Relaxed surfaces of ZrTiCo2 (Fm-3m)

Miller indices refer to the conventional cell with roughly a = 6.2 Å. A slab's termination, or an adsorbate's site, needn't be the most stable one. Unless it was free, the lattice is the bulk crystal's, which may come from another functional.

A (110) slab (10 Co, 5 Ti and 5 Zr atoms, net moment 5.6 μB), relaxed in r2SCAN:
20
Lattice="4.3934 0 0 0 6.2132 0 0 0 23.7868" pbc="T T F"
Zr 0 0 7.36
Ti 0 3.107 7.556
Co 2.197 1.578 7.741
Co 2.197 4.635 7.741
Ti 2.197 0 9.619
Co 0 1.509 9.644
Co 0 4.704 9.644
Zr 2.197 3.107 9.745
Zr 0 0 11.893
Co 2.197 1.532 11.893
Ti 0 3.107 11.893
Co 2.197 4.682 11.893
Zr 2.197 3.107 14.042
Co 0 1.509 14.143
Co 0 4.704 14.143
Ti 2.197 0 14.168
Co 2.197 1.578 16.046
Co 2.197 4.635 16.046
Ti 0 3.107 16.231
Zr 0 0 16.427

A (211) slab (18 Co, 9 Ti and 9 Zr atoms, net moment 13.8 μB), relaxed in r2SCAN:
36
Lattice="4.3934 0 0 0 10.7616 0 0 0 25.1461" pbc="T T F"
Zr 0 10.708 7.513
Ti 0 5.356 7.693
Co 0 2.537 7.784
Co 0 7.923 7.79
Ti 2.197 1.797 8.672
Zr 2.197 7.214 8.66
Co 2.197 4.527 8.852
Co 2.197 9.95 8.85
Co 0 0.807 9.988
Co 0 6.238 10.03
Ti 0 8.938 10.002
Zr 0 3.525 10.065
Zr 2.197 0.002 11.296
Co 2.197 2.68 11.333
Ti 2.197 5.395 11.273
Co 2.197 8.048 11.284
Ti 0 1.794 12.573
Co 0 4.49 12.579
Zr 0 7.174 12.573
Co 0 9.859 12.567
Co 2.197 0.907 13.813
Zr 2.197 3.585 13.85
Co 2.197 6.301 13.862
Ti 2.197 8.954 13.873
Zr 0 0.062 15.082
Ti 0 5.411 15.144
Co 0 8.111 15.116
Co 0 2.781 15.159
Co 2.197 4.399 16.296
Co 2.197 9.822 16.295
Ti 2.197 1.79 16.474
Zr 2.197 7.135 16.486
Co 0 1.05 17.362
Co 0 6.426 17.356
Ti 0 8.993 17.453
Zr 0 3.64 17.633

A (331) slab (32 Co, 16 Ti and 16 Zr atoms, net moment 20.5 μB), relaxed in r2SCAN with the first 22 atoms held:
64
Lattice="8.7868 0 0 2.1967 9.5752 0 0 0 26.4032" pbc="T T F"
Co 2.197 5.544 11.42
Co 6.59 5.544 11.42
Ti 4.393 4.032 11.776
Ti 8.787 4.032 11.776
Co 2.197 2.52 12.133
Co 6.59 2.52 12.133
Zr 4.393 1.008 12.489
Zr 8.787 1.008 12.489
Co 4.393 9.071 12.845
Co 8.787 9.071 12.845
Ti 2.197 7.559 13.202
Ti 6.59 7.559 13.202
Co 4.393 6.047 13.558
Co 8.787 6.047 13.558
Zr 2.197 4.536 13.914
Zr 6.59 4.536 13.914
Co 4.393 3.024 14.271
Co 8.787 3.024 14.271
Ti 2.197 1.512 14.627
Ti 6.59 1.512 14.627
Co 0 0 14.983
Co 4.393 0 14.983
Ti 4.395 2.968 7.767
Zr 6.595 9.467 8.11
Zr 8.788 0.027 8.175
Co 2.459 1.466 8.171
Co 6.332 1.458 8.175
Co 4.355 8.1 8.808
Co 8.832 8.093 8.822
Ti 6.577 6.54 8.989
Ti 2.198 6.598 8.953
Co 4.397 4.967 9.42
Zr 6.731 3.537 9.55
Zr 2.059 3.55 9.543
Co 8.787 5.224 9.525
Co 4.393 2.023 10.013
Co 8.793 1.879 10.073
Ti 2.219 0.497 10.316
Ti 6.57 0.502 10.314
Co 2.203 8.6 10.643
Co 6.582 8.557 10.681
Zr 4.384 7.049 11.088
Zr 8.794 7.087 11.119
Zr 8.78 8.032 15.284
Zr 4.403 8.07 15.315
Co 2.204 6.562 15.723
Co 6.584 6.519 15.761
Ti 4.371 5.047 16.087
Ti 8.807 5.041 16.089
Co 6.583 3.664 16.33
Co 2.197 3.52 16.391
Co 6.59 0.319 16.878
Zr 4.531 1.993 16.86
Zr 8.646 2.007 16.853
Co 2.193 0.576 16.983
Ti 6.589 8.52 17.45
Ti 2.21 8.579 17.414
Co 4.432 7.018 17.596
Co 8.741 7.026 17.581
Co 4.132 4.078 18.232
Co 9.045 4.085 18.228
Zr 6.589 5.516 18.228
Zr 2.192 5.651 18.294
Ti 2.195 2.575 18.636

A (531) slab (20 Co, 10 Ti and 10 Zr atoms, net moment 11.5 μB), relaxed in r2SCAN with the first 16 atoms held:
40
Lattice="7.6096 0 0 -1.2683 7.5031 0 0 0 25.2396" pbc="T T F"
Ti 1.268 6.646 10.651
Co 1.268 1.501 10.913
Zr 0 3.859 11.176
Co 6.341 6.217 11.438
Ti 6.341 1.072 11.701
Co 5.073 3.43 11.963
Zr 3.805 5.788 12.226
Co 3.805 0.643 12.489
Ti 2.537 3.001 12.751
Co 1.268 5.359 13.014
Zr 1.268 0.214 13.276
Co 0 2.573 13.539
Ti 6.341 4.931 13.801
Co 5.073 7.289 14.064
Zr 5.073 2.144 14.326
Co 3.805 4.502 14.589
Ti 4.952 1.108 7.713
Zr 2.496 5.601 7.988
Co 3.619 3.23 8.134
Co 2.654 0.477 8.547
Ti 1.264 2.802 8.585
Zr -1.217 7.449 8.96
Co 0.127 5.149 9.054
Co 6.355 2.295 9.427
Ti 5.109 4.683 9.469
Co 3.823 7.07 9.803
Zr 3.797 1.971 10.228
Co 2.537 4.355 10.375
Ti 2.589 6.84 14.883
Co 2.531 1.693 15.117
Zr 1.204 4.123 15.449
Co 0.004 6.56 15.527
Ti -0.025 1.331 15.981
Co 6.237 3.612 15.973
Co 4.988 0.796 16.45
Zr 5.199 6.006 16.525
Ti 3.799 3.174 16.881
Co 2.738 5.521 16.922
Zr 2.513 0.343 17.419
Co 1.473 2.646 17.47

A (531) slab (20 Co, 10 Ti and 10 Zr atoms, net moment 11.5 μB), relaxed in r2SCAN with the first 16 atoms held:
40
Lattice="7.6096 0 0 -1.2683 7.5031 0 0 0 25.2396" pbc="T T F"
Zr 3.805 5.788 10.651
Co 3.805 0.643 10.913
Ti 2.537 3.001 11.176
Co 1.268 5.359 11.438
Zr 1.268 0.214 11.701
Co 0 2.573 11.963
Ti 6.341 4.931 12.226
Co 5.073 7.289 12.489
Zr 5.073 2.144 12.751
Co 3.805 4.502 13.014
Ti 2.537 6.86 13.276
Co 2.537 1.715 13.539
Zr 1.268 4.073 13.801
Co 0 6.431 14.064
Ti 0 1.286 14.326
Co 6.341 3.644 14.589
Zr 7.555 0.189 7.608
Ti 4.996 4.671 8.132
Co 6.095 2.319 8.168
Zr 3.658 1.889 8.445
Co 3.901 7.091 8.512
Co 2.678 4.308 9.048
Ti 1.333 6.596 9.084
Co 1.255 1.374 9.448
Zr 0.065 3.824 9.426
Co 6.368 6.227 9.784
Ti 6.286 1.109 10.129
Co 5.069 3.421 10.396
Zr 5.054 5.97 14.786
Co 5.068 0.866 15.114
Ti 3.802 3.219 15.484
Co 2.525 5.645 15.566
Co 1.212 2.837 15.948
Zr 2.445 0.463 16.031
Ti -0.032 5.14 16.384
Co 6.187 7.441 16.425
Co 5.201 4.651 16.937
Zr 6.482 2.323 17.037
Ti 3.816 7.105 17.264
Co 4.052 1.856 17.465

A (311) slab (24 Co, 12 Ti and 12 Zr atoms, net moment 14.1 μB), relaxed in r2SCAN with the first 18 atoms held:
48
Lattice="7.6096 0 0 2.5365 8.4127 0 0 0 26.2401" pbc="T T F"
Ti 2.537 1.53 11.247
Ti 3.805 5.736 11.247
Co 7.61 2.294 11.715
Co 8.878 6.501 11.715
Zr 5.073 3.059 12.183
Zr 6.341 7.266 12.183
Co 2.537 3.824 12.652
Co 3.805 8.03 12.652
Ti 6.341 0.382 13.12
Ti 7.61 4.589 13.12
Co 3.805 1.147 13.588
Co 5.073 5.354 13.588
Zr 1.268 1.912 14.057
Zr 2.537 6.118 14.057
Co 6.341 2.677 14.525
Co 7.61 6.883 14.525
Ti 3.805 3.442 14.993
Ti 5.073 7.648 14.993
Ti 2.361 3.88 7.752
Co 6.196 0.402 8.206
Co 7.525 4.628 8.333
Zr 3.692 1.045 8.43
Zr 5.052 5.473 8.409
Co 1.327 2.06 9.075
Co 2.528 5.964 9.08
Ti 6.296 2.676 9.261
Ti 7.644 6.882 9.307
Co 3.784 3.446 9.788
Co 5.143 7.615 9.95
Zr 2.577 8.411 10.206
Zr 8.805 4.222 10.404
Co 5.028 0.788 10.759
Co 6.233 4.991 10.758
Co 1.314 4.184 15.481
Co 2.645 8.393 15.482
Zr 5.146 0.749 15.836
Zr 6.301 4.973 16.034
Co 3.734 5.768 16.29
Co 2.557 1.525 16.453
Ti 8.843 6.501 16.933
Ti 7.655 2.295 16.979
Co 5.015 2.911 17.166
Co 6.349 7.42 17.16
Zr 2.649 3.926 17.81
Zr 3.826 7.911 17.831
Co 6.426 0.343 17.907
Co 7.755 4.569 18.034
Ti 3.98 1.091 18.488

A (111) slab (12 Co, 6 Ti and 6 Zr atoms, net moment 8 μB), relaxed in r2SCAN:
24
Lattice="4.3934 0 0 0 7.6096 0 0 0 25.7616" pbc="T T F"
Ti 0 2.488 7.734
Co 2.197 1.435 8.649
Co 0 4.788 8.67
Zr 0 7.504 9.162
Zr 2.197 3.899 9.279
Co 0 2.471 10.195
Co 2.197 6.395 10.311
Ti 2.197 1.258 11.028
Ti 0 5.071 11.082
Co 0 0.005 11.893
Co 2.197 3.8 11.989
Zr 0 2.537 12.881
Zr 2.197 6.341 12.881
Co 2.197 1.273 13.773
Co 0 5.068 13.869
Ti 0 0.002 14.68
Ti 2.197 3.815 14.733
Co 2.197 6.288 15.45
Co 0 2.602 15.566
Zr 2.197 1.174 16.482
Zr 0 5.179 16.6
Co 0 0.286 17.092
Co 2.197 3.638 17.113
Ti 0 2.585 18.027

A (310) slab (22 Co, 11 Ti and 11 Zr atoms, net moment 15.6 μB), relaxed in r2SCAN:
44
Lattice="6.2132 0 0 0 9.8239 0 0 0 24.8239" pbc="T T F"
Zr 0 9.64 7.576
Co 1.558 4.855 7.739
Co 4.656 4.855 7.739
Ti 3.107 9.537 7.748
Zr 3.107 2.884 8.316
Ti 0 3.029 8.46
Co 1.587 7.988 8.724
Co 4.627 7.988 8.724
Co 1.549 0.927 9.41
Co 4.664 0.927 9.41
Ti 3.107 5.888 9.353
Zr 0 5.951 9.412
Co 1.587 3.919 10.414
Co 4.626 3.919 10.414
Ti 0 8.825 10.496
Zr 3.107 8.814 10.615
Ti 3.107 2.014 11.319
Zr 0 1.978 11.369
Co 1.518 6.845 11.49
Co 4.695 6.845 11.49
Co 1.482 0 12.412
Co 4.731 0 12.412
Ti 0 4.912 12.412
Zr 3.107 4.912 12.412
Co 1.518 2.979 13.333
Co 4.695 2.979 13.333
Zr 0 7.846 13.455
Ti 3.107 7.81 13.505
Zr 3.107 1.01 14.209
Ti 0 0.999 14.328
Co 1.587 5.905 14.41
Co 4.626 5.905 14.41
Zr 0 3.873 15.412
Co 1.549 8.897 15.414
Co 4.664 8.897 15.414
Ti 3.107 3.936 15.471
Co 1.587 1.836 16.1
Co 4.627 1.836 16.1
Ti 0 6.795 16.364
Zr 3.107 6.94 16.508
Ti 3.107 0.287 17.076
Co 1.558 4.969 17.085
Co 4.656 4.969 17.085
Zr 0 0.184 17.248

A (210) slab (32 Co, 16 Ti and 16 Zr atoms, net moment 20.3 μB), relaxed in r2SCAN with the first 20 atoms held:
64
Lattice="6.2132 0 0 0 13.8931 0 0 0 26.1145" pbc="T T F"
Zr 0 5.557 11.668
Ti 3.107 5.557 11.668
Ti 0 12.504 11.668
Zr 3.107 12.504 11.668
Co 1.553 3.473 12.363
Co 4.66 3.473 12.363
Co 1.553 10.42 12.363
Co 4.66 10.42 12.363
Zr 0 1.389 13.057
Ti 3.107 1.389 13.057
Ti 0 8.336 13.057
Zr 3.107 8.336 13.057
Co 1.553 6.252 13.752
Co 4.66 6.252 13.752
Co 1.553 13.198 13.752
Co 4.66 13.198 13.752
Ti 0 4.168 14.447
Zr 3.107 4.168 14.447
Zr 0 11.114 14.447
Ti 3.107 11.114 14.447
Zr 0 3.951 7.55
Ti 3.107 3.808 7.706
Co 1.552 8.9 8.43
Co 4.661 8.9 8.43
Co 1.545 2.109 8.481
Co 4.668 2.109 8.481
Zr 0 13.824 8.74
Zr 3.107 6.879 8.776
Ti 0 6.997 8.931
Ti 3.107 13.891 8.906
Co 1.531 4.804 9.533
Co 4.682 4.804 9.533
Co 1.593 11.936 9.751
Co 4.62 11.936 9.751
Ti 3.107 9.738 10.157
Zr 0 9.796 10.226
Ti 0 2.718 10.29
Zr 3.107 2.74 10.394
Co 1.493 0.648 10.938
Co 4.72 0.648 10.938
Co 1.574 7.618 10.961
Co 4.639 7.618 10.961
Co 1.532 2.107 15.154
Co 4.681 2.107 15.154
Co 1.614 9.077 15.176
Co 4.599 9.077 15.176
Zr 0 6.985 15.721
Ti 3.107 7.008 15.824
Zr 3.107 13.822 15.889
Ti 0 13.88 15.958
Co 1.514 11.683 16.363
Co 4.699 11.683 16.363
Co 1.575 4.921 16.581
Co 4.638 4.921 16.581
Ti 3.107 2.728 17.183
Ti 0 9.727 17.208
Zr 0 2.846 17.339
Zr 3.107 9.795 17.374
Co 1.562 7.616 17.634
Co 4.652 7.616 17.634
Co 1.555 0.825 17.685
Co 4.658 0.825 17.685
Ti 0 5.917 18.409
Zr 3.107 5.774 18.564

A (210) slab (16 Co, 8 Ti and 8 Zr atoms, net moment 11.5 μB), relaxed in r2SCAN with the first 12 atoms held:
32
Lattice="6.2132 0 0 -3.1066 6.9466 0 0 0 25.4198" pbc="T T F"
Co 1.553 0.695 10.973
Co 4.66 0.695 10.973
Zr 0 5.557 11.668
Ti 3.107 5.557 11.668
Co -1.553 3.473 12.363
Co 1.553 3.473 12.363
Zr 0 1.389 13.057
Ti 3.107 1.389 13.057
Co -1.553 6.252 13.752
Co 1.553 6.252 13.752
Ti 0 4.168 14.447
Zr 3.107 4.168 14.447
Zr 0 4.013 7.558
Ti 3.107 3.901 7.7
Co 1.569 2.194 8.483
Co 4.644 2.194 8.483
Zr 0 0.042 8.718
Ti 3.107 0.111 8.891
Co -1.539 4.898 9.518
Co 1.539 4.898 9.518
Ti 0 2.761 10.299
Zr 3.107 2.807 10.4
Co 1.524 2.095 15.138
Co 4.689 2.095 15.138
Ti 0 0.023 15.947
Zr 0 6.892 15.897
Co -1.601 4.788 16.34
Co 1.601 4.788 16.34
Ti 3.107 2.766 17.123
Zr 0 2.913 17.315
Co 1.533 0.878 17.674
Co 4.68 0.878 17.674
